Relaxed surfaces of BaRb2Te2O8 (R-3m)

Miller indices refer to the conventional cell with roughly a = 6.2 Å, c = 22.2 Å. A slab's termination, or an adsorbate's site, needn't be the most stable one. Unless it was free, the lattice is the bulk crystal's, which may come from another functional.

A (0001) slab (2 Ba, 16 O, 4 Rb and 4 Te atoms), relaxed in r2SCAN with the first 10 atoms held:
26
Lattice="6.1316 0 0 -3.0658 5.3101 0 0 0 29.4826" pbc="T T F"
Te 0 0 12.532
O 0 1.726 13.116
O -1.571 4.447 13.116
O 1.571 4.447 13.116
Rb 3.066 1.77 14.066
Rb 0 3.54 15.417
O 1.495 0.863 16.366
O 4.637 0.863 16.366
O 3.066 3.584 16.366
Te 0 0 16.951
Rb 0 0 8.07
O 3.066 0.051 8.882
O 1.577 2.63 8.882
O 4.554 2.63 8.882
Te 3.066 1.77 9.488
O 0 0 10.713
Ba 0 3.54 10.968
O 3.066 1.77 11.308
O 0 3.54 18.174
Ba 3.066 1.77 18.514
O 0 0 18.77
Te 0 3.54 19.995
O -1.489 2.681 20.6
O 1.489 2.681 20.6
O 0 5.259 20.6
Rb 0 0 21.412

A (01-18) slab (5 Ba, 40 O, 10 Rb and 10 Te atoms), relaxed in r2SCAN with the first 25 atoms held:
65
Lattice="6.1316 0 0 0 16.0084 0 0 0 28.6914" pbc="T T F"
O 0 5.993 12.103
Te 0 4.194 12.392
Rb 3.066 6.475 12.922
O 1.571 11.443 12.904
O 4.561 11.443 12.904
O 0 0.489 12.955
O 1.495 3.703 13.311
O 4.637 3.703 13.311
Rb 0 8.671 13.292
O 3.066 14.657 13.26
Te 3.066 10.952 13.823
O 3.066 9.153 14.111
Ba 0 13.229 14.346
O 3.066 1.296 14.58
Te 3.066 15.505 14.868
Rb 0 1.778 15.399
O 1.495 6.746 15.381
O 4.637 6.746 15.381
O 3.066 11.8 15.432
O 0 9.96 15.736
Rb 3.066 3.974 15.769
O 1.571 15.014 15.788
O 4.561 15.014 15.788
Te 0 6.255 16.3
O 0 4.456 16.588
O 1.517 4.887 8.07
O 4.614 4.887 8.07
Rb 0 2.231 8.347
O 3.066 7.919 8.405
Te 3.066 4.401 8.89
O 3.066 2.583 9.059
Ba 0 6.596 9.446
O 3.066 10.776 9.637
Te 3.066 8.967 9.882
O 1.496 0.12 10.413
O 4.636 0.12 10.413
O 3.066 5.071 10.589
Rb 0 11.092 10.576
O 0 3.32 10.798
O 1.542 8.531 10.806
O 4.589 8.531 10.806
Rb 3.066 13.508 10.807
Te 0 15.665 11.338
O 0 13.847 11.584
Ba 3.066 1.981 11.749
Ba 3.066 8.467 16.943
O 0 12.61 17.107
Te 0 10.792 17.354
O 1.542 1.918 17.885
O 4.589 1.918 17.885
O 0 7.128 17.893
Rb 3.066 12.949 17.885
O 3.066 5.377 18.102
Rb 0 15.366 18.116
O 1.496 10.329 18.279
O 4.636 10.329 18.279
Te 3.066 1.481 18.809
O 3.066 15.681 19.055
Ba 0 3.853 19.245
O 3.066 7.866 19.633
Te 3.066 6.048 19.802
O 3.066 2.53 20.286
Rb 0 8.218 20.344
O 1.517 5.562 20.622
O 4.614 5.562 20.622

A (01-15) slab (3 Ba, 24 O, 6 Rb and 6 Te atoms), relaxed in r2SCAN with the first 13 atoms held:
39
Lattice="6.1316 0 0 3.0658 11.5794 0 0 0 25.4815" pbc="T T F"
O 3.066 0.567 11.374
O 4.637 8.93 11.714
O 7.626 8.93 11.714
O 3.066 3.435 12.098
Rb 3.066 6.305 12.686
Te 6.132 8.647 12.717
Ba 3.066 10.983 12.741
Te 3.066 1.739 12.764
Rb 6.132 4.081 12.795
O 6.132 6.951 13.384
O 1.571 1.457 13.767
O 4.561 1.457 13.767
O 6.132 9.82 14.107
O 6.132 4.421 8.146
O 1.539 1.43 8.472
O 4.592 1.43 8.472
O 6.132 7.504 8.657
Rb 6.132 10.484 9.209
Te 6.132 5.806 9.318
Te 6.132 1.087 9.372
Ba 3.066 3.416 9.374
Rb 3.066 8.063 9.507
O 3.066 10.887 9.81
O 1.52 5.584 10.322
O 4.612 5.584 10.322
O 6.132 1.997 10.954
O 3.066 8.39 14.527
O 1.546 4.803 15.159
O 4.585 4.803 15.159
O 3.066 11.079 15.671
Rb 6.132 2.324 15.974
Ba 6.132 6.971 16.108
Te 3.066 9.3 16.109
Te 3.066 4.581 16.163
Rb 6.132 11.482 16.273
O 3.066 2.883 16.825
O 4.605 8.956 17.01
O 7.658 8.956 17.01
O 3.066 5.965 17.335
